Relaxed crystal structures

ZnInAsS (R3m), relaxed in r2SCAN:
{"group": "R3m", "cell": {"a": 4.113, "c": 19.903}, "sites": [["Zn", "3a", 0, 0, 0], ["In", "3a", 0, 0, 0.5029], ["As", "3a", 0, 0, 0.1218], ["S", "3a", 0, 0, 0.6307]]}

ZnInPSe (R3m), relaxed in r2SCAN:
{"group": "R3m", "cell": {"a": 4.111, "c": 20.023}, "sites": [["Zn", "3a", 0, 0, 0], ["In", "3a", 0, 0, 0.4915], ["P", "3a", 0, 0, 0.1168], ["Se", "3a", 0, 0, 0.6245]]}
